Relaxed structures from a DFT study of an adlayer of Al(CH3) on Rh(211)

They can include metastable forms and reference structures, such as a clean host or a free molecule. Learned potentials proposed many of the starting structures, and made any amorphous part.

A slab (Al10C10H30Rh72), relaxed in rev-vdW-DF2 with the first 36 atoms held:
122
Lattice="10.4379 0 0 -2.0876 10.227 0 0 0 27.5" pbc="T T F"
Rh 9.394 0.852 6
Rh 7.307 2.557 6
Rh 5.219 4.261 6
Rh 3.131 5.966 6
Rh 1.044 7.67 6
Rh -1.044 9.375 6
Rh 3.479 0 6.778
Rh 1.392 1.704 6.778
Rh -0.696 3.409 6.778
Rh 7.654 5.114 6.778
Rh 5.567 6.818 6.778
Rh 3.479 8.523 6.778
Rh 5.915 0.852 7.556
Rh 3.827 2.557 7.556
Rh 1.74 4.261 7.556
Rh -0.348 5.966 7.556
Rh 8.002 7.67 7.556
Rh 5.915 9.375 7.556
Rh 0 0 8.334
Rh 8.35 1.704 8.334
Rh 6.263 3.409 8.334
Rh 4.175 5.114 8.334
Rh 2.088 6.818 8.334
Rh 0 8.523 8.334
Rh 2.436 0.852 9.112
Rh 0.348 2.557 9.112
Rh 8.698 4.261 9.112
Rh 6.611 5.966 9.112
Rh 4.523 7.67 9.112
Rh 2.436 9.375 9.112
Rh 6.959 0 9.89
Rh 4.871 1.704 9.89
Rh 2.783 3.409 9.89
Rh 0.696 5.114 9.89
Rh -1.392 6.818 9.89
Rh 6.959 8.523 9.89
Rh 9.399 0.836 10.642
Rh 5.202 4.263 10.642
Rh 3.135 5.965 10.632
Rh 1.046 7.673 10.596
Rh -1.045 9.378 10.632
Rh 7.292 2.539 10.655
Rh 3.477 -0.001 11.445
Rh 9.732 3.379 11.447
Rh 7.627 5.098 11.447
Rh 3.479 8.52 11.445
Rh 1.382 1.697 11.469
Rh 5.562 6.807 11.469
Rh -0.341 5.974 12.092
Rh 5.909 0.845 12.236
Rh 3.819 2.555 12.223
Rh 1.737 4.247 12.164
Rh 7.989 7.665 12.163
Rh 5.915 9.366 12.223
Rh 8.365 1.682 13.005
Rh 6.238 3.419 13.005
Rh 2.067 6.838 12.956
Rh 0.023 8.506 12.956
Rh 4.155 5.115 13.053
Rh -2.082 10.208 13.053
Rh 8.689 4.25 13.742
Rh 2.389 0.788 13.849
Rh 4.47 7.612 13.849
Rh 2.419 9.354 13.761
Rh 0.255 2.496 13.982
Rh 6.57 5.862 13.982
Rh 0.632 5.136 14.351
Rh -1.357 6.761 14.351
Rh 2.708 3.451 14.526
Rh 7.015 8.457 14.526
Rh 6.976 0.008 14.587
Rh 4.876 1.723 14.588
Al 7.317 2.57 15.132
Al 2.788 6.163 15.231
Al -0.782 9.077 15.232
Al 9.4 0.642 15.329
Al 5.011 4.225 15.33
Al 2.972 1.59 16.132
Al 5.138 8.344 16.132
Al 0.808 3.582 16.179
Al 7.523 6.622 16.18
Al 5.775 0.68 16.572
C 7.803 3.165 16.982
H 8.889 3.103 17.108
H 7.525 4.217 17.108
C 2.427 6.718 17.109
C -0.167 8.836 17.109
H 2.451 7.813 17.188
H 0.901 9.078 17.189
C 9.619 0.57 17.326
C 4.897 4.425 17.326
H 1.4 6.406 17.344
H -0.267 7.767 17.345
H 3.837 4.377 17.608
H 7.694 9.748 17.608
H 8.679 0.895 17.789
H -0.01 1.164 17.762
H 7.355 2.617 17.823
H 5.402 3.568 17.789
H 5.32 5.335 17.763
H 3.099 6.3 17.865
H -0.711 9.411 17.865
C 2.739 1.511 18.104
C 0.573 3.928 18.112
C 7.909 6.462 18.113
C 5.107 8.1 18.104
H -0.046 4.827 18.237
H 8.915 6.038 18.237
H 1.691 1.517 18.422
H 5.323 7.074 18.423
H 3.199 0.616 18.536
C 5.816 0.732 18.549
H 3.226 2.394 18.543
H 4.138 8.371 18.536
H 5.875 8.754 18.543
H 1.559 4.137 18.555
H 7.914 7.47 18.556
H 0.103 3.116 18.683
H 7.209 5.837 18.684
H 6.841 0.576 18.916
H 5.457 1.705 18.916
H 3.095 10.183 19.001

A slab (Al10C10H30Rh72), relaxed in rev-vdW-DF2 with the first 36 atoms held:
122
Lattice="10.4379 0 0 -2.0876 10.227 0 0 0 27.5" pbc="T T F"
Rh 9.394 0.852 6
Rh 7.307 2.557 6
Rh 5.219 4.261 6
Rh 3.131 5.966 6
Rh 1.044 7.67 6
Rh -1.044 9.375 6
Rh 3.479 0 6.778
Rh 1.392 1.704 6.778
Rh -0.696 3.409 6.778
Rh 7.654 5.114 6.778
Rh 5.567 6.818 6.778
Rh 3.479 8.523 6.778
Rh 5.915 0.852 7.556
Rh 3.827 2.557 7.556
Rh 1.74 4.261 7.556
Rh -0.348 5.966 7.556
Rh 8.002 7.67 7.556
Rh 5.915 9.375 7.556
Rh 0 0 8.334
Rh 8.35 1.704 8.334
Rh 6.263 3.409 8.334
Rh 4.175 5.114 8.334
Rh 2.088 6.818 8.334
Rh 0 8.523 8.334
Rh 2.436 0.852 9.112
Rh 0.348 2.557 9.112
Rh 8.698 4.261 9.112
Rh 6.611 5.966 9.112
Rh 4.523 7.67 9.112
Rh 2.436 9.375 9.112
Rh 6.959 0 9.89
Rh 4.871 1.704 9.89
Rh 2.783 3.409 9.89
Rh 0.696 5.114 9.89
Rh -1.392 6.818 9.89
Rh 6.959 8.523 9.89
Rh 9.401 0.861 10.605
Rh 7.309 2.558 10.626
Rh -1.044 9.378 10.625
Rh 5.216 4.26 10.658
Rh 3.124 5.956 10.653
Rh 1.043 7.667 10.658
Rh 1.402 1.696 11.442
Rh 9.731 3.417 11.442
Rh 7.652 5.095 11.471
Rh 5.539 6.799 11.482
Rh 3.467 8.491 11.482
Rh 1.374 10.221 11.471
Rh 5.911 0.838 12.137
Rh 7.989 7.664 12.137
Rh 5.913 9.372 12.096
Rh 3.83 2.543 12.206
Rh 1.729 4.248 12.214
Rh -0.363 5.966 12.206
Rh 10.415 0.009 12.966
Rh 8.364 1.685 12.965
Rh 6.274 3.389 13.011
Rh 4.147 5.106 13.043
Rh 2.086 6.789 13.043
Rh -0.022 8.53 13.01
Rh 0.294 2.491 13.745
Rh 6.556 5.923 13.863
Rh 2.405 9.312 13.862
Rh 2.372 0.759 13.967
Rh 8.62 4.181 13.966
Rh 4.381 7.496 14.314
Rh 6.878 8.52 14.33
Rh 4.885 10.148 14.329
Rh 4.947 1.63 14.464
Rh 2.8 3.363 14.533
Rh 0.647 5.121 14.533
Rh 8.958 6.878 14.464
Al 5.235 4.073 15.218
Al 0.856 7.65 15.218
Al 7.514 2.217 15.257
Al -1.42 9.511 15.258
Al 2.926 5.716 15.504
Al 0.862 3.187 16.054
Al 6.115 7.012 16.087
Al 3.561 9.1 16.087
Al 3.295 1.572 16.2
Al 9.231 5.248 16.2
C 7.733 1.947 17.215
C 5.685 4.28 17.163
C 0.977 8.142 17.16
C -1.732 9.662 17.216
H 6.757 4.422 17.343
H 0.888 9.221 17.334
H 8.463 1.146 17.389
H 7.766 10.201 17.391
C 2.815 5.59 17.518
H 6.763 1.608 17.602
H 5.4 3.333 17.644
H 8.583 8.641 17.6
H 5.15 5.066 17.697
H 0.117 7.665 17.651
H 1.863 7.791 17.691
H 8.033 2.827 17.793
H 3.129 4.577 17.805
H 1.76 5.703 17.8
H -0.939 10.142 17.799
C 0.528 2.781 17.961
C 6.249 7.246 18.041
C 3.782 9.284 18.039
H 3.401 6.305 18.111
C 3.493 1.569 18.175
H 0.834 1.768 18.235
H -0.525 2.889 18.236
C 9.19 5.448 18.174
H 6.508 8.287 18.273
H 4.76 9.731 18.258
H 4.563 1.548 18.425
H 8.952 6.492 18.42
H 7.008 6.591 18.478
H 5.299 7.015 18.539
H 3.732 8.312 18.545
H 3.004 9.915 18.478
H 3.085 2.507 18.573
H 1.112 3.49 18.566
H -0.245 5.239 18.571
H 3.005 0.739 18.706
H 8.477 4.804 18.708

A slab (Al10C10H30Rh72), relaxed in rev-vdW-DF2 with the first 36 atoms held:
122
Lattice="10.4379 0 0 -2.0876 10.227 0 0 0 27.5" pbc="T T F"
Rh 9.394 0.852 6
Rh 7.307 2.557 6
Rh 5.219 4.261 6
Rh 3.131 5.966 6
Rh 1.044 7.67 6
Rh -1.044 9.375 6
Rh 3.479 0 6.778
Rh 1.392 1.704 6.778
Rh -0.696 3.409 6.778
Rh 7.654 5.114 6.778
Rh 5.567 6.818 6.778
Rh 3.479 8.523 6.778
Rh 5.915 0.852 7.556
Rh 3.827 2.557 7.556
Rh 1.74 4.261 7.556
Rh -0.348 5.966 7.556
Rh 8.002 7.67 7.556
Rh 5.915 9.375 7.556
Rh 0 0 8.334
Rh 8.35 1.704 8.334
Rh 6.263 3.409 8.334
Rh 4.175 5.114 8.334
Rh 2.088 6.818 8.334
Rh 0 8.523 8.334
Rh 2.436 0.852 9.112
Rh 0.348 2.557 9.112
Rh 8.698 4.261 9.112
Rh 6.611 5.966 9.112
Rh 4.523 7.67 9.112
Rh 2.436 9.375 9.112
Rh 6.959 0 9.89
Rh 4.871 1.704 9.89
Rh 2.783 3.409 9.89
Rh 0.696 5.114 9.89
Rh -1.392 6.818 9.89
Rh 6.959 8.523 9.89
Rh 7.293 2.549 10.646
Rh 5.218 4.259 10.649
Rh 3.13 5.973 10.616
Rh 1.039 7.679 10.609
Rh -1.04 9.362 10.634
Rh 9.387 0.839 10.657
Rh 3.488 8.515 11.448
Rh 3.469 0.001 11.453
Rh 1.386 1.678 11.457
Rh 9.714 3.395 11.458
Rh 7.649 5.094 11.468
Rh 5.559 6.813 11.462
Rh 1.751 4.26 12.098
Rh -0.352 5.973 12.134
Rh 5.906 0.844 12.223
Rh 3.822 2.553 12.188
Rh 7.996 7.66 12.197
Rh 5.915 9.364 12.229
Rh 8.34 1.7 13.024
Rh 6.258 3.392 13.047
Rh 4.157 5.14 13.012
Rh 2.06 6.838 12.952
Rh 0.004 8.495 13.009
Rh -2.064 10.195 13.005
Rh 0.345 2.551 13.757
Rh 6.573 5.9 13.832
Rh 4.483 7.632 13.844
Rh 2.388 9.323 13.777
Rh 2.353 0.777 13.997
Rh 8.613 4.111 14.087
Rh 0.665 5.048 14.31
Rh 2.72 3.468 14.41
Rh 4.818 1.737 14.537
Rh 9.061 6.714 14.452
Rh 6.996 8.497 14.568
Rh 4.885 10.222 14.572
Al 9.476 0.779 15.153
Al 5.024 4.282 15.232
Al 2.724 6.12 15.222
Al -0.85 9.035 15.314
Al 7.156 2.411 15.398
Al 7.279 6.598 16.128
Al 2.963 10.069 16.093
Al 2.936 1.883 16.201
Al -0.761 4.925 16.213
Al 5.714 9.077 16.518
C 10.019 1.311 17.001
H 0.669 1.208 17.078
C 2.478 6.715 17.09
H 1.645 7.431 17.104
H 9.78 2.365 17.187
C 4.878 4.788 17.164
H 4.853 5.869 17.331
C -0.68 8.938 17.302
C 7.143 2.489 17.41
H 3.927 4.388 17.54
H 3.354 7.198 17.537
H -0.171 8.008 17.592
H 6.097 2.411 17.735
H 2.21 5.86 17.727
H -1.701 8.902 17.708
H 9.592 0.722 17.826
H 7.677 1.617 17.803
H 5.679 4.373 17.778
H -0.172 9.776 17.788
H 7.582 3.379 17.876
C 2.677 9.868 18.046
C -0.287 4.715 18.117
C 7.388 6.32 18.096
C 2.758 2.163 18.155
H 0.694 4.224 18.167
H 2.184 3.084 18.33
H 1.62 9.803 18.324
H 7.582 5.277 18.369
H 5.193 0.525 18.541
H 8.208 6.931 18.498
H 3.169 8.98 18.456
C 5.764 9.086 18.497
H 3.759 2.307 18.589
H -0.193 5.709 18.579
H 6.461 6.611 18.601
H 2.26 1.357 18.709
H 9.446 4.122 18.714
H 5.169 8.274 18.94
H 6.798 8.968 18.851
H 5.367 10.034 18.886

A slab (Al10C10H30Rh72), relaxed in rev-vdW-DF2 with the first 36 atoms held:
122
Lattice="10.4379 0 0 -2.0876 10.227 0 0 0 27.5" pbc="T T F"
Rh 9.394 0.852 6
Rh 7.307 2.557 6
Rh 5.219 4.261 6
Rh 3.131 5.966 6
Rh 1.044 7.67 6
Rh -1.044 9.375 6
Rh 3.479 0 6.778
Rh 1.392 1.704 6.778
Rh -0.696 3.409 6.778
Rh 7.654 5.114 6.778
Rh 5.567 6.818 6.778
Rh 3.479 8.523 6.778
Rh 5.915 0.852 7.556
Rh 3.827 2.557 7.556
Rh 1.74 4.261 7.556
Rh -0.348 5.966 7.556
Rh 8.002 7.67 7.556
Rh 5.915 9.375 7.556
Rh 0 0 8.334
Rh 8.35 1.704 8.334
Rh 6.263 3.409 8.334
Rh 4.175 5.114 8.334
Rh 2.088 6.818 8.334
Rh 0 8.523 8.334
Rh 2.436 0.852 9.112
Rh 0.348 2.557 9.112
Rh 8.698 4.261 9.112
Rh 6.611 5.966 9.112
Rh 4.523 7.67 9.112
Rh 2.436 9.375 9.112
Rh 6.959 0 9.89
Rh 4.871 1.704 9.89
Rh 2.783 3.409 9.89
Rh 0.696 5.114 9.89
Rh -1.392 6.818 9.89
Rh 6.959 8.523 9.89
Rh 9.39 0.855 10.635
Rh 7.298 2.546 10.603
Rh 5.216 4.251 10.636
Rh 3.129 5.947 10.637
Rh 1.034 7.656 10.642
Rh -1.052 9.378 10.623
Rh -0.691 3.399 11.442
Rh 7.642 5.105 11.448
Rh 3.467 8.505 11.445
Rh 1.38 10.218 11.442
Rh 1.387 1.695 11.456
Rh 5.55 6.805 11.459
Rh 8.003 7.683 12.136
Rh 5.918 0.854 12.192
Rh 3.817 2.552 12.218
Rh 1.747 4.264 12.224
Rh -0.343 5.956 12.204
Rh 5.907 9.379 12.178
Rh 10.415 0.03 13.041
Rh 8.325 1.736 12.97
Rh 6.287 3.386 12.961
Rh 4.205 5.086 13.032
Rh 2.098 6.811 13.013
Rh 0 8.54 13.001
Rh 2.415 9.345 13.738
Rh 0.326 2.556 13.768
Rh 8.658 4.229 13.833
Rh 6.614 5.954 13.794
Rh 2.363 0.77 13.915
Rh 4.479 7.606 13.929
Rh 9.017 6.879 14.422
Rh 6.966 8.509 14.419
Rh 4.855 1.639 14.492
Rh 4.841 10.2 14.502
Rh 2.768 3.402 14.572
Rh 0.696 5.112 14.593
Al 9.089 0.963 15.191
Al 5.393 3.955 15.187
Al 3.189 5.875 15.2
Al 0.945 7.556 15.182
Al -1.218 9.328 15.3
Al 9.204 5.196 16.131
Al 5.259 8.404 16.14
Al 3.039 1.558 16.159
Al 6.027 0.963 16.477
Al 1.696 4.267 16.656
C 1.559 8.291 16.939
C 9.462 1.67 17.011
C 6.048 4.186 17.047
H 2.656 8.341 16.998
H 0.084 1.944 17.103
H 1.179 9.31 17.055
H 8.867 2.583 17.18
H 6.996 3.632 17.155
H 6.258 5.23 17.31
C 3.359 5.719 17.292
H 4.357 6.177 17.263
C -1.425 9.212 17.298
H 7.937 9.11 17.49
H -0.954 8.278 17.631
H 9.232 0.959 17.816
H 5.352 3.782 17.795
H 3.571 4.782 17.833
H 1.186 7.708 17.798
H 2.751 6.358 17.941
H -1.04 10.035 17.907
C 8.801 5.552 18.033
C 2.966 1.402 18.143
H 7.926 6.216 18.078
C 5.424 8.155 18.101
C 6.226 1.021 18.442
H 5.973 7.234 18.352
H 3.372 0.457 18.528
H 1.945 1.514 18.531
H -0.789 6.103 18.465
H 6.002 8.998 18.509
H 3.57 2.217 18.574
C 1.18 4.087 18.566
H 4.458 8.126 18.626
H 7.287 0.986 18.726
H 8.607 4.671 18.66
H 0.3 3.461 18.759
H 5.727 0.152 18.896
H 5.788 1.928 18.876
H 0.97 5.096 18.951
H 2.021 3.691 19.151

A slab (Al11C11H33Rh72), relaxed in rev-vdW-DF2 with the first 36 atoms held:
127
Lattice="10.4379 0 0 -2.0876 10.227 0 0 0 27.5" pbc="T T F"
Rh 9.394 0.852 6
Rh 7.307 2.557 6
Rh 5.219 4.261 6
Rh 3.131 5.966 6
Rh 1.044 7.67 6
Rh -1.044 9.375 6
Rh 3.479 0 6.778
Rh 1.392 1.704 6.778
Rh -0.696 3.409 6.778
Rh 7.654 5.114 6.778
Rh 5.567 6.818 6.778
Rh 3.479 8.523 6.778
Rh 5.915 0.852 7.556
Rh 3.827 2.557 7.556
Rh 1.74 4.261 7.556
Rh -0.348 5.966 7.556
Rh 8.002 7.67 7.556
Rh 5.915 9.375 7.556
Rh 0 0 8.334
Rh 8.35 1.704 8.334
Rh 6.263 3.409 8.334
Rh 4.175 5.114 8.334
Rh 2.088 6.818 8.334
Rh 0 8.523 8.334
Rh 2.436 0.852 9.112
Rh 0.348 2.557 9.112
Rh 8.698 4.261 9.112
Rh 6.611 5.966 9.112
Rh 4.523 7.67 9.112
Rh 2.436 9.375 9.112
Rh 6.959 0 9.89
Rh 4.871 1.704 9.89
Rh 2.783 3.409 9.89
Rh 0.696 5.114 9.89
Rh -1.392 6.818 9.89
Rh 6.959 8.523 9.89
Rh 9.384 0.837 10.621
Rh 7.305 2.551 10.633
Rh 5.216 4.258 10.607
Rh 3.126 5.963 10.633
Rh 1.031 7.657 10.621
Rh -1.054 9.362 10.641
Rh 1.371 1.693 11.449
Rh 9.735 3.398 11.447
Rh 7.649 5.109 11.444
Rh 5.564 6.812 11.444
Rh 3.47 8.513 11.447
Rh 1.384 10.205 11.449
Rh 3.834 2.565 12.123
Rh 5.923 0.842 12.186
Rh 1.728 4.267 12.186
Rh -0.346 5.969 12.216
Rh 7.994 7.66 12.244
Rh 5.917 9.377 12.216
Rh 0.001 0.004 13.005
Rh 8.363 1.705 13.009
Rh 6.271 3.423 12.995
Rh 4.187 5.125 12.995
Rh 2.086 6.83 13.009
Rh 0.003 8.524 13.006
Rh 2.437 0.854 13.745
Rh 8.696 4.252 13.733
Rh 4.514 7.666 13.733
Rh 6.543 5.883 13.909
Rh 0.302 2.482 13.965
Rh 2.37 9.315 13.966
Rh 4.832 1.721 14.4
Rh 2.809 3.374 14.399
Rh 0.682 5.088 14.581
Rh -1.379 6.768 14.587
Rh 6.907 8.525 14.588
Rh 4.849 10.208 14.58
Al 7.178 2.415 15.131
Al 3.019 5.813 15.132
Al -1.184 9.204 15.142
Al 9.355 0.808 15.235
Al 1.008 7.623 15.235
Al 5.098 4.113 15.293
Al 5.062 0.101 16.172
Al 1.177 3.274 16.171
Al 7.202 6.689 16.175
Al -0.352 5.865 16.675
Al 5.819 9.35 16.675
H 1.317 0.872 16.827
C 7.824 3.273 16.808
H 7.526 4.325 16.787
H 4.814 6.544 16.794
C 3.722 6.619 16.812
C -0.509 10.04 16.809
H 0.582 10.021 16.82
H 8.919 3.258 16.852
H 3.481 7.688 16.86
C 4.935 3.916 17.291
C 9.286 0.771 17.369
C 0.975 7.556 17.369
H 9.998 1.601 17.454
H 5.229 2.889 17.535
H 3.871 4.005 17.536
H 1.626 8.434 17.454
H 7.423 2.845 17.738
H 3.383 6.135 17.739
H -0.867 9.587 17.746
H 8.408 1.127 17.92
H 5.499 4.603 17.927
H 1.51 6.778 17.925
H 0.082 7.846 17.941
H 7.673 10.192 17.947
C 4.711 0.381 18.11
C 1.534 2.982 18.105
H 3.762 0.913 18.25
H 2.261 2.169 18.23
C 7.038 6.481 18.151
H 5.511 1.036 18.49
H 2.003 3.901 18.491
H 7.388 5.507 18.506
H 6.014 6.626 18.51
C -0.534 5.333 18.588
H 7.667 7.252 18.624
C 5.344 9.058 18.59
H 0.663 2.77 18.739
H 2.612 9.708 18.739
H 9.303 4.436 18.776
H 4.591 8.284 18.778
H 0.467 5.169 19.006
H 4.979 10.003 19.013
H -0.977 6.168 19.149
H 6.254 8.795 19.146

A slab (Al11C11H33Rh72), relaxed in rev-vdW-DF2 with the first 36 atoms held:
127
Lattice="10.4379 0 0 -2.0876 10.227 0 0 0 27.5" pbc="T T F"
Rh 9.394 0.852 6
Rh 7.307 2.557 6
Rh 5.219 4.261 6
Rh 3.131 5.966 6
Rh 1.044 7.67 6
Rh -1.044 9.375 6
Rh 3.479 0 6.778
Rh 1.392 1.704 6.778
Rh -0.696 3.409 6.778
Rh 7.654 5.114 6.778
Rh 5.567 6.818 6.778
Rh 3.479 8.523 6.778
Rh 5.915 0.852 7.556
Rh 3.827 2.557 7.556
Rh 1.74 4.261 7.556
Rh -0.348 5.966 7.556
Rh 8.002 7.67 7.556
Rh 5.915 9.375 7.556
Rh 0 0 8.334
Rh 8.35 1.704 8.334
Rh 6.263 3.409 8.334
Rh 4.175 5.114 8.334
Rh 2.088 6.818 8.334
Rh 0 8.523 8.334
Rh 2.436 0.852 9.112
Rh 0.348 2.557 9.112
Rh 8.698 4.261 9.112
Rh 6.611 5.966 9.112
Rh 4.523 7.67 9.112
Rh 2.436 9.375 9.112
Rh 6.959 0 9.89
Rh 4.871 1.704 9.89
Rh 2.783 3.409 9.89
Rh 0.696 5.114 9.89
Rh -1.392 6.818 9.89
Rh 6.959 8.523 9.89
Rh 9.379 0.834 10.64
Rh 7.292 2.547 10.628
Rh 5.214 4.26 10.629
Rh 3.124 5.955 10.591
Rh 1.044 7.665 10.628
Rh -1.05 9.358 10.627
Rh 1.382 1.688 11.442
Rh 9.727 3.397 11.443
Rh 5.575 6.813 11.435
Rh 3.473 8.528 11.435
Rh 7.651 5.104 11.452
Rh 1.384 10.222 11.45
Rh 5.915 0.864 12.222
Rh 3.828 2.557 12.206
Rh 1.744 4.266 12.174
Rh -0.349 5.966 12.206
Rh 8.014 7.673 12.222
Rh 5.913 9.371 12.244
Rh 2.127 6.807 12.95
Rh 0.007 0 12.999
Rh 8.348 1.711 13.001
Rh 6.244 3.434 13.018
Rh 4.159 5.151 12.952
Rh 0.03 8.51 13.017
Rh 0.328 2.531 13.736
Rh 6.594 5.965 13.756
Rh 4.495 7.634 13.802
Rh 2.438 9.359 13.752
Rh 2.389 0.808 13.902
Rh 8.656 4.201 13.911
Rh 2.74 3.426 14.471
Rh 0.711 5.067 14.47
Rh 6.921 0.029 14.593
Rh 4.859 1.704 14.566
Rh 9.047 6.806 14.565
Rh 7 8.494 14.597
Al 4.94 4.297 15.138
Al 1.13 7.392 15.128
Al 9.271 0.701 15.16
Al 7.229 2.582 15.178
Al -0.992 9.313 15.17
Al 2.993 1.712 16.155
Al 9.414 4.981 16.155
Al 5.152 8.436 16.171
Al 1.99 4.578 16.447
Al 5.885 0.913 16.677
Al 8.077 7.663 16.676
C 9.865 1.403 16.913
C 5.254 5.122 16.905
H 2.894 7.291 16.9
C 1.95 7.854 16.861
H 2.208 8.921 16.913
H 0.514 1.352 16.992
H 9.603 2.457 17.023
H 6.268 5.534 17.006
H 4.553 5.967 16.967
H 7.515 3.698 17.214
H 0.174 9.727 17.18
C 7.072 2.696 17.293
C -0.767 9.167 17.263
H 9.428 0.843 17.758
H 6.14 2.909 17.829
H 5.055 4.482 17.774
H 1.386 7.595 17.767
H -0.434 8.257 17.777
H 7.739 2.139 17.961
H -1.397 9.742 17.95
C 2.702 1.743 18.132
C 9.462 4.719 18.136
C 4.947 8.178 18.133
H 1.676 2.021 18.407
H -0.527 3.761 18.433
C 2.229 4.903 18.392
H 5.287 7.195 18.467
H 3.915 8.306 18.466
C 5.549 0.577 18.614
H 2.932 0.795 18.633
H 3.372 2.506 18.552
H 8.483 4.79 18.624
H -0.346 5.518 18.555
C 7.836 7.337 18.629
H 5.56 8.933 18.646
H 3.281 4.816 18.694
H 1.885 5.903 18.684
H 7.141 6.538 18.91
H 2.791 9.973 18.862
H 1.653 4.17 18.971
H 6.516 0.389 19.103
H 5.137 1.49 19.064
H 8.812 7.109 19.077
H 7.483 8.27 19.091

A slab (Al11C11H33Rh72), relaxed in rev-vdW-DF2 with the first 36 atoms held:
127
Lattice="10.4379 0 0 -2.0876 10.227 0 0 0 27.5" pbc="T T F"
Rh 9.394 0.852 6
Rh 7.307 2.557 6
Rh 5.219 4.261 6
Rh 3.131 5.966 6
Rh 1.044 7.67 6
Rh -1.044 9.375 6
Rh 3.479 0 6.778
Rh 1.392 1.704 6.778
Rh -0.696 3.409 6.778
Rh 7.654 5.114 6.778
Rh 5.567 6.818 6.778
Rh 3.479 8.523 6.778
Rh 5.915 0.852 7.556
Rh 3.827 2.557 7.556
Rh 1.74 4.261 7.556
Rh -0.348 5.966 7.556
Rh 8.002 7.67 7.556
Rh 5.915 9.375 7.556
Rh 0 0 8.334
Rh 8.35 1.704 8.334
Rh 6.263 3.409 8.334
Rh 4.175 5.114 8.334
Rh 2.088 6.818 8.334
Rh 0 8.523 8.334
Rh 2.436 0.852 9.112
Rh 0.348 2.557 9.112
Rh 8.698 4.261 9.112
Rh 6.611 5.966 9.112
Rh 4.523 7.67 9.112
Rh 2.436 9.375 9.112
Rh 6.959 0 9.89
Rh 4.871 1.704 9.89
Rh 2.783 3.409 9.89
Rh 0.696 5.114 9.89
Rh -1.392 6.818 9.89
Rh 6.959 8.523 9.89
Rh 9.379 0.834 10.639
Rh 7.291 2.547 10.627
Rh 5.214 4.26 10.628
Rh 3.124 5.956 10.591
Rh 1.044 7.665 10.628
Rh -1.05 9.358 10.627
Rh 1.383 1.688 11.442
Rh 9.727 3.397 11.443
Rh 5.574 6.813 11.435
Rh 3.473 8.528 11.435
Rh 7.651 5.104 11.451
Rh 1.384 10.222 11.451
Rh 5.915 0.864 12.222
Rh 3.828 2.557 12.206
Rh 1.744 4.266 12.174
Rh -0.349 5.966 12.206
Rh 8.014 7.673 12.222
Rh 5.912 9.371 12.244
Rh 0.007 0 13
Rh 8.349 1.711 13.001
Rh 6.244 3.434 13.018
Rh 4.158 5.15 12.951
Rh 2.127 6.808 12.951
Rh 0.029 8.509 13.018
Rh 0.328 2.531 13.736
Rh 6.594 5.965 13.755
Rh 4.494 7.634 13.803
Rh 2.438 9.359 13.754
Rh 2.388 0.805 13.905
Rh 8.659 4.203 13.908
Rh 2.738 3.422 14.47
Rh 0.715 5.07 14.47
Rh 6.921 0.031 14.595
Rh 4.859 1.703 14.566
Rh 9.047 6.806 14.565
Rh 6.998 8.493 14.595
Al 4.936 4.295 15.134
Al 1.132 7.396 15.131
Al 9.271 0.7 15.16
Al 7.232 2.587 15.175
Al -0.996 9.31 15.172
Al 2.995 1.706 16.155
Al -1.018 4.981 16.155
Al 5.151 8.438 16.171
Al 1.994 4.575 16.447
Al 5.889 0.917 16.677
Al 8.075 7.661 16.677
C 9.855 1.409 16.913
C 5.24 5.147 16.889
H 4.524 5.979 16.942
H 2.879 7.314 16.923
C 1.926 7.861 16.877
H 2.165 8.932 16.946
H 0.504 1.362 17.005
H 9.589 2.463 17.013
H 6.247 5.58 16.971
H 7.472 3.746 17.201
H 0.129 9.751 17.189
C 7.062 2.731 17.281
C -0.799 9.169 17.273
H 9.409 0.855 17.758
H 6.119 2.917 17.809
H 5.065 4.52 17.772
H 1.353 7.58 17.77
H -0.445 8.271 17.796
H 7.739 2.196 17.958
H -1.443 9.736 17.954
C 2.714 1.724 18.133
C -0.955 4.713 18.135
C 4.944 8.182 18.133
H 1.687 1.99 18.417
H -0.498 3.757 18.424
C 2.244 4.889 18.392
H 5.282 7.198 18.467
H 3.912 8.312 18.467
C 5.577 0.595 18.621
H 2.957 0.777 18.63
H 3.378 2.492 18.553
H 8.505 4.774 18.628
H -0.33 5.515 18.553
C 7.826 7.309 18.624
H 5.558 8.936 18.646
H 3.295 4.782 18.691
H 1.919 5.894 18.688
H 7.136 6.502 18.894
H 2.83 9.986 18.881
H 1.657 4.165 18.97
H 6.551 0.417 19.1
H 5.162 1.507 19.069
H 8.802 7.084 19.073
H 7.464 8.235 19.096
